Relaxed structures from a DFT study of BCl3 adsorbed on β-Si3N4(0001) with 6.0 F and 6.0 NH per nm²

They can include metastable forms and reference structures, such as a clean host or a free molecule. Learned potentials proposed many of the starting structures, and made any amorphous part.

A slab (BCl3F9H27N60Si45), relaxed in r2SCAN+rVV10 with the first 60 atoms held:
145
Lattice="13.1581 0 0 -6.5791 11.3953 0 0 0 29" pbc="T T F"
H 10.907 0.976 5
H 6.859 1.361 5
H 1.971 1.461 5
H 4.328 4.775 5
H 0.28 5.159 5
H 8.55 5.26 5
H -2.251 8.573 5
H 6.859 8.957 5
H 1.971 9.058 5
H 4.546 1.866 5.36
H -0.657 2.727 5.36
H 9.268 3.005 5.359
H -2.033 5.664 5.36
H 5.922 6.525 5.36
H 2.689 6.803 5.359
H 4.546 9.463 5.36
H -0.657 10.323 5.36
H -3.89 10.602 5.359
N 8.772 0 6.197
Si 10.487 0.212 6.197
Si 7.731 1.379 6.197
Si 1.52 2.207 6.197
N -0.203 2.392 6.197
N 4.609 2.426 6.197
N 8.752 2.779 6.197
N 2.193 3.798 6.197
Si 3.908 4.011 6.197
Si 1.152 5.177 6.197
Si 8.099 6.006 6.197
N -1.97 6.225 6.197
N 6.376 6.191 6.197
N 2.173 6.577 6.197
N -4.386 7.597 6.197
Si -2.672 7.809 6.197
Si 7.731 8.975 6.197
Si 1.52 9.804 6.197
N -0.203 9.989 6.197
N 4.609 10.023 6.197
N -4.406 10.375 6.197
N 4.386 0 7.649
N 10.985 1.02 7.649
N 1.97 1.372 7.649
N 6.782 1.406 7.649
Si 5.059 1.591 7.649
Si -1.152 2.42 7.649
Si 9.251 3.586 7.649
N -2.193 3.799 7.649
N 4.406 4.818 7.649
N 0.203 5.205 7.649
N 8.549 5.171 7.649
Si -1.52 5.389 7.649
Si 5.427 6.218 7.649
Si 2.672 7.384 7.649
N 4.386 7.597 7.649
N -2.173 8.617 7.649
N 1.97 8.969 7.649
N 6.782 9.003 7.649
Si 5.059 9.188 7.649
Si -1.152 10.017 7.649
Si -3.908 11.183 7.649
N 8.771 0 9.104
Si 10.488 0.202 9.092
Si 7.738 1.386 9.092
Si 1.51 2.211 9.093
N -0.218 2.386 9.104
N 4.621 2.416 9.104
N 8.755 2.794 9.103
N 2.193 3.798 9.104
Si 3.91 4 9.093
Si 1.16 5.184 9.092
Si 8.089 6.01 9.092
N -1.958 6.215 9.104
N 6.36 6.185 9.104
N 2.176 6.593 9.105
N -4.386 7.597 9.104
Si -2.67 7.8 9.092
Si 7.738 8.983 9.092
Si 1.509 9.808 9.093
N -0.22 9.983 9.105
N 4.62 10.012 9.104
N -4.403 10.391 9.105
N 10.95 1.028 10.536
N 1.994 1.399 10.537
N 6.792 1.376 10.537
N 4.372 4.824 10.538
N 0.214 5.17 10.536
N 8.575 5.198 10.536
N -2.208 8.625 10.538
N 1.992 8.995 10.538
N 6.792 8.966 10.535
Si 5.075 1.589 10.572
Si -1.162 2.405 10.57
Si 9.246 3.604 10.568
Si -1.501 5.386 10.568
Si 5.416 6.204 10.571
Si 2.663 7.401 10.572
Si 5.076 9.185 10.57
Si -1.162 10.004 10.573
Si -3.916 11.199 10.572
N 4.385 0 10.673
N -2.191 3.798 10.668
N 4.385 7.596 10.674
N -0.142 2.353 11.945
N 4.605 2.496 11.947
N 8.694 2.746 11.942
N 6.438 6.15 11.946
N -1.97 6.293 11.942
N 2.107 6.543 11.946
N -0.143 9.955 11.948
N 4.609 10.097 11.944
N -4.475 10.342 11.947
Si 10.463 0.231 11.981
Si 7.73 1.357 11.979
Si 1.544 2.218 11.982
Si 3.884 4.027 11.983
Si 1.147 5.149 11.982
Si 8.125 6.016 11.982
Si -2.696 7.821 11.977
Si 7.724 8.948 11.981
Si 1.544 9.817 11.983
N 8.771 0.003 12.134
N 2.191 3.799 12.135
N -4.387 7.597 12.136
H 4.589 1.955 12.804
H -0.61 2.59 12.811
H 9.131 3.033 12.81
H -1.943 5.771 12.809
H 5.972 6.39 12.812
H 2.547 6.827 12.813
H 4.628 9.571 12.809
H -0.604 10.227 12.809
H -4.064 10.648 12.821
F 6.751 8.915 13.245
F 10.924 1.072 13.255
F 2.042 1.399 13.256
F 6.78 1.354 13.258
F 4.343 4.872 13.255
F 0.186 5.127 13.254
F 8.626 5.198 13.255
F -2.222 8.646 13.26
F 2.047 8.998 13.255
Cl -1.756 11.295 15.022
Cl -4.364 9.862 15.514
B -2.637 9.945 15.702
Cl -1.785 8.728 16.596

A slab (BCl3F9H27N60Si45), relaxed in r2SCAN+rVV10 with the first 60 atoms held:
145
Lattice="13.1581 0 0 -6.5791 11.3953 0 0 0 29" pbc="T T F"
H 10.907 0.976 5
H 6.859 1.361 5
H 1.971 1.461 5
H 4.328 4.775 5
H 0.28 5.159 5
H 8.55 5.26 5
H -2.251 8.573 5
H 6.859 8.957 5
H 1.971 9.058 5
H 4.546 1.866 5.36
H -0.657 2.727 5.36
H 9.268 3.005 5.359
H -2.033 5.664 5.36
H 5.922 6.525 5.36
H 2.689 6.803 5.359
H 4.546 9.463 5.36
H -0.657 10.323 5.36
H -3.89 10.602 5.359
N 8.772 0 6.197
Si 10.487 0.212 6.197
Si 7.731 1.379 6.197
Si 1.52 2.207 6.197
N -0.203 2.392 6.197
N 4.609 2.426 6.197
N 8.752 2.779 6.197
N 2.193 3.798 6.197
Si 3.908 4.011 6.197
Si 1.152 5.177 6.197
Si 8.099 6.006 6.197
N -1.97 6.225 6.197
N 6.376 6.191 6.197
N 2.173 6.577 6.197
N -4.386 7.597 6.197
Si -2.672 7.809 6.197
Si 7.731 8.975 6.197
Si 1.52 9.804 6.197
N -0.203 9.989 6.197
N 4.609 10.023 6.197
N -4.406 10.375 6.197
N 4.386 0 7.649
N 10.985 1.02 7.649
N 1.97 1.372 7.649
N 6.782 1.406 7.649
Si 5.059 1.591 7.649
Si -1.152 2.42 7.649
Si 9.251 3.586 7.649
N -2.193 3.799 7.649
N 4.406 4.818 7.649
N 0.203 5.205 7.649
N 8.549 5.171 7.649
Si -1.52 5.389 7.649
Si 5.427 6.218 7.649
Si 2.672 7.384 7.649
N 4.386 7.597 7.649
N -2.173 8.617 7.649
N 1.97 8.969 7.649
N 6.782 9.003 7.649
Si 5.059 9.188 7.649
Si -1.152 10.017 7.649
Si -3.908 11.183 7.649
N 8.772 0 9.104
Si 10.488 0.202 9.092
Si 7.738 1.385 9.093
Si 1.51 2.211 9.092
N -0.218 2.387 9.104
N 4.621 2.416 9.105
N 8.755 2.794 9.104
N 2.193 3.798 9.104
Si 3.91 4 9.093
Si 1.16 5.184 9.092
Si 8.089 6.01 9.092
N -1.958 6.214 9.104
N 6.36 6.186 9.104
N 2.177 6.592 9.104
N -4.386 7.598 9.105
Si -2.669 7.799 9.092
Si 7.739 8.983 9.093
Si 1.509 9.808 9.092
N -0.219 9.983 9.104
N 4.621 10.013 9.105
N -4.402 10.391 9.105
N 10.949 1.028 10.536
N 1.995 1.398 10.537
N 6.793 1.373 10.537
N 4.371 4.827 10.537
N 0.214 5.17 10.535
N 8.573 5.197 10.537
N -2.205 8.624 10.537
N 1.992 8.995 10.536
N 6.794 8.969 10.538
Si 5.077 1.589 10.572
Si -1.164 2.406 10.569
Si 9.243 3.602 10.57
Si -1.502 5.385 10.568
Si 5.417 6.205 10.571
Si 2.664 7.401 10.571
Si 5.077 9.186 10.571
Si -1.16 10.004 10.572
Si -3.913 11.199 10.573
N 4.387 0 10.674
N 10.964 3.798 10.669
N 4.386 7.598 10.674
N -0.143 2.357 11.943
N 4.611 2.499 11.948
N 8.688 2.745 11.945
N 6.438 6.151 11.946
N -1.968 6.293 11.943
N 2.107 6.543 11.945
N -0.139 9.956 11.946
N 4.614 10.098 11.946
N -4.467 10.34 11.948
Si 10.465 0.231 11.982
Si 7.728 1.352 11.982
Si 1.542 2.221 11.979
Si 3.885 4.028 11.982
Si 1.147 5.149 11.981
Si 8.125 6.016 11.982
Si -2.693 7.82 11.977
Si 7.728 8.949 11.983
Si 1.548 9.816 11.981
N 8.773 0.001 12.136
N 2.193 3.799 12.132
N -4.385 7.597 12.134
H 4.649 1.976 12.815
H -0.61 2.59 12.81
H 9.129 3.03 12.812
H -1.942 5.77 12.81
H 5.972 6.393 12.812
H 2.548 6.826 12.811
H 4.638 9.574 12.811
H -0.589 10.267 12.8
H -4.019 10.618 12.814
F 2.067 8.993 13.245
F 10.926 1.075 13.254
F 6.769 1.329 13.255
F 2.029 1.406 13.258
F 4.344 4.871 13.255
F 0.188 5.126 13.254
F 8.625 5.198 13.256
F -2.224 8.649 13.258
F 6.768 8.922 13.256
Cl -2.565 11.333 15.017
Cl -0.045 9.763 15.541
B -1.766 9.938 15.707
Cl -2.693 8.764 16.586

A slab (BCl3F9H27N60Si45), relaxed in r2SCAN+rVV10 with the first 60 atoms held:
145
Lattice="13.1581 0 0 -6.5791 11.3953 0 0 0 29" pbc="T T F"
H 10.907 0.976 5
H 6.859 1.361 5
H 1.971 1.461 5
H 4.328 4.775 5
H 0.28 5.159 5
H 8.55 5.26 5
H -2.251 8.573 5
H 6.859 8.957 5
H 1.971 9.058 5
H 4.546 1.866 5.36
H -0.657 2.727 5.36
H 9.268 3.005 5.359
H -2.033 5.664 5.36
H 5.922 6.525 5.36
H 2.689 6.803 5.359
H 4.546 9.463 5.36
H -0.657 10.323 5.36
H -3.89 10.602 5.359
N 8.772 0 6.197
Si 10.487 0.212 6.197
Si 7.731 1.379 6.197
Si 1.52 2.207 6.197
N -0.203 2.392 6.197
N 4.609 2.426 6.197
N 8.752 2.779 6.197
N 2.193 3.798 6.197
Si 3.908 4.011 6.197
Si 1.152 5.177 6.197
Si 8.099 6.006 6.197
N -1.97 6.225 6.197
N 6.376 6.191 6.197
N 2.173 6.577 6.197
N -4.386 7.597 6.197
Si -2.672 7.809 6.197
Si 7.731 8.975 6.197
Si 1.52 9.804 6.197
N -0.203 9.989 6.197
N 4.609 10.023 6.197
N -4.406 10.375 6.197
N 4.386 0 7.649
N 10.985 1.02 7.649
N 1.97 1.372 7.649
N 6.782 1.406 7.649
Si 5.059 1.591 7.649
Si -1.152 2.42 7.649
Si 9.251 3.586 7.649
N -2.193 3.799 7.649
N 4.406 4.818 7.649
N 0.203 5.205 7.649
N 8.549 5.171 7.649
Si -1.52 5.389 7.649
Si 5.427 6.218 7.649
Si 2.672 7.384 7.649
N 4.386 7.597 7.649
N -2.173 8.617 7.649
N 1.97 8.969 7.649
N 6.782 9.003 7.649
Si 5.059 9.188 7.649
Si -1.152 10.017 7.649
Si -3.908 11.183 7.649
N 8.772 0 9.104
Si 10.488 0.202 9.092
Si 7.738 1.385 9.093
Si 1.51 2.211 9.092
N -0.218 2.386 9.104
N 4.621 2.416 9.105
N 8.754 2.794 9.104
N 2.193 3.798 9.104
Si 3.909 4 9.092
Si 1.16 5.184 9.092
Si 8.089 6.01 9.092
N -1.958 6.214 9.104
N 6.361 6.186 9.104
N 2.176 6.593 9.104
N -4.386 7.598 9.104
Si -2.669 7.799 9.092
Si 7.739 8.983 9.093
Si 1.509 9.808 9.093
N -0.219 9.984 9.104
N 4.621 10.013 9.105
N -4.403 10.392 9.105
N 10.949 1.028 10.536
N 1.994 1.399 10.537
N 6.793 1.372 10.537
N 4.369 4.829 10.535
N 0.214 5.169 10.536
N 8.573 5.197 10.536
N -2.205 8.624 10.537
N 1.992 8.995 10.538
N 6.794 8.971 10.538
Si 5.077 1.59 10.572
Si -1.165 2.406 10.568
Si 9.243 3.602 10.569
Si -1.503 5.384 10.568
Si 5.417 6.206 10.57
Si 2.664 7.401 10.571
Si 5.077 9.187 10.572
Si -1.162 10.004 10.572
Si -3.913 11.198 10.572
N 4.387 0.001 10.673
N 10.964 3.797 10.668
N 4.386 7.598 10.674
N -0.144 2.358 11.942
N 4.614 2.503 11.947
N 8.688 2.745 11.945
N 6.439 6.154 11.944
N -1.969 6.291 11.942
N 2.106 6.543 11.945
N -0.142 9.957 11.947
N 4.613 10.098 11.946
N -4.465 10.34 11.948
Si 10.465 0.231 11.982
Si 7.727 1.352 11.982
Si 1.542 2.223 11.976
Si 3.887 4.03 11.981
Si 1.147 5.15 11.981
Si 8.126 6.017 11.981
Si -2.69 7.821 11.979
Si 7.73 8.948 11.982
Si 1.545 9.816 11.983
N 8.773 0.001 12.135
N 2.194 3.799 12.135
N -4.383 7.597 12.134
H 4.675 1.995 12.822
H -0.61 2.593 12.81
H 9.125 3.032 12.812
H -1.938 5.771 12.81
H 5.974 6.399 12.809
H 2.545 6.828 12.812
H 4.64 9.575 12.813
H -0.602 10.241 12.805
H -3.999 10.602 12.809
F 4.345 4.888 13.245
F 10.926 1.074 13.254
F 6.769 1.331 13.256
F 2.02 1.399 13.258
F 0.188 5.125 13.255
F 8.623 5.197 13.255
F -2.218 8.646 13.257
F 6.769 8.923 13.255
F 2.047 8.996 13.255
Cl -2.523 11.07 15.035
Cl 4.136 2.65 15.518
B 3.325 1.121 15.694
Cl 1.825 1.011 16.559

A slab (BCl3F9H27N60Si45), relaxed in r2SCAN+rVV10 with the first 60 atoms held:
145
Lattice="13.1581 0 0 -6.5791 11.3953 0 0 0 29" pbc="T T F"
H 10.907 0.976 5
H 6.859 1.361 5
H 1.971 1.461 5
H 4.328 4.775 5
H 0.28 5.159 5
H 8.55 5.26 5
H -2.251 8.573 5
H 6.859 8.957 5
H 1.971 9.058 5
H 4.546 1.866 5.36
H -0.657 2.727 5.36
H 9.268 3.005 5.359
H -2.033 5.664 5.36
H 5.922 6.525 5.36
H 2.689 6.803 5.359
H 4.546 9.463 5.36
H -0.657 10.323 5.36
H -3.89 10.602 5.359
N 8.772 0 6.197
Si 10.487 0.212 6.197
Si 7.731 1.379 6.197
Si 1.52 2.207 6.197
N -0.203 2.392 6.197
N 4.609 2.426 6.197
N 8.752 2.779 6.197
N 2.193 3.798 6.197
Si 3.908 4.011 6.197
Si 1.152 5.177 6.197
Si 8.099 6.006 6.197
N -1.97 6.225 6.197
N 6.376 6.191 6.197
N 2.173 6.577 6.197
N -4.386 7.597 6.197
Si -2.672 7.809 6.197
Si 7.731 8.975 6.197
Si 1.52 9.804 6.197
N -0.203 9.989 6.197
N 4.609 10.023 6.197
N -4.406 10.375 6.197
N 4.386 0 7.649
N 10.985 1.02 7.649
N 1.97 1.372 7.649
N 6.782 1.406 7.649
Si 5.059 1.591 7.649
Si -1.152 2.42 7.649
Si 9.251 3.586 7.649
N -2.193 3.799 7.649
N 4.406 4.818 7.649
N 0.203 5.205 7.649
N 8.549 5.171 7.649
Si -1.52 5.389 7.649
Si 5.427 6.218 7.649
Si 2.672 7.384 7.649
N 4.386 7.597 7.649
N -2.173 8.617 7.649
N 1.97 8.969 7.649
N 6.782 9.003 7.649
Si 5.059 9.188 7.649
Si -1.152 10.017 7.649
Si -3.908 11.183 7.649
N 8.773 0 9.104
Si 10.489 0.202 9.093
Si 7.739 1.385 9.092
Si 1.509 2.211 9.092
N -0.219 2.386 9.105
N 4.622 2.417 9.104
N 8.755 2.794 9.104
N 2.193 3.799 9.104
Si 3.909 4.001 9.092
Si 1.159 5.184 9.092
Si 8.088 6.009 9.093
N -1.959 6.214 9.104
N 6.36 6.185 9.105
N 2.176 6.592 9.105
N -4.387 7.597 9.104
Si -2.67 7.799 9.092
Si 7.738 8.983 9.092
Si 1.51 9.807 9.093
N -0.218 9.983 9.104
N 4.621 10.013 9.104
N -4.403 10.391 9.104
N 10.951 1.026 10.538
N 1.996 1.399 10.536
N 6.793 1.372 10.536
N 4.37 4.827 10.537
N 0.213 5.168 10.535
N 8.571 5.197 10.538
N -2.209 8.625 10.536
N 1.994 8.995 10.537
N 6.792 8.972 10.537
Si 5.078 1.587 10.568
Si -1.163 2.405 10.571
Si 9.242 3.603 10.572
Si -1.503 5.387 10.57
Si 5.417 6.206 10.572
Si 2.664 7.4 10.572
Si 5.075 9.186 10.572
Si -1.162 10.002 10.569
Si -3.912 11.2 10.568
N 4.388 -0.001 10.668
N 10.964 3.798 10.674
N 4.385 7.597 10.673
N -0.141 2.351 11.946
N 4.609 2.495 11.942
N 8.686 2.744 11.946
N 6.436 6.157 11.948
N -1.97 6.298 11.944
N 2.105 6.543 11.947
N -0.142 9.95 11.945
N 4.605 10.092 11.947
N -4.464 10.343 11.942
Si 10.463 0.228 11.983
Si 7.726 1.351 11.982
Si 1.546 2.217 11.981
Si 3.883 4.022 11.976
Si 1.145 5.149 11.981
Si 8.123 6.019 11.983
Si -2.695 7.828 11.981
Si 7.73 8.953 11.979
Si 1.545 9.815 11.982
N 8.771 0 12.135
N 2.192 3.799 12.135
N -4.388 7.599 12.134
H 4.638 1.974 12.809
H -0.607 2.589 12.812
H 9.124 3.03 12.813
H -1.95 5.773 12.809
H 5.976 6.429 12.809
H 2.514 6.85 12.822
H 4.589 9.552 12.805
H -0.61 10.185 12.812
H -4.029 10.63 12.81
F 0.173 5.118 13.245
F 10.923 1.073 13.255
F 6.765 1.329 13.254
F 2.046 1.399 13.255
F 4.358 4.848 13.258
F 8.625 5.199 13.255
F -2.233 8.668 13.255
F 2.042 8.996 13.256
F 6.779 8.95 13.257
Cl 4.832 7.473 15.035
Cl 2.219 6.048 15.519
B 3.948 6.115 15.695
Cl 4.796 4.875 16.561
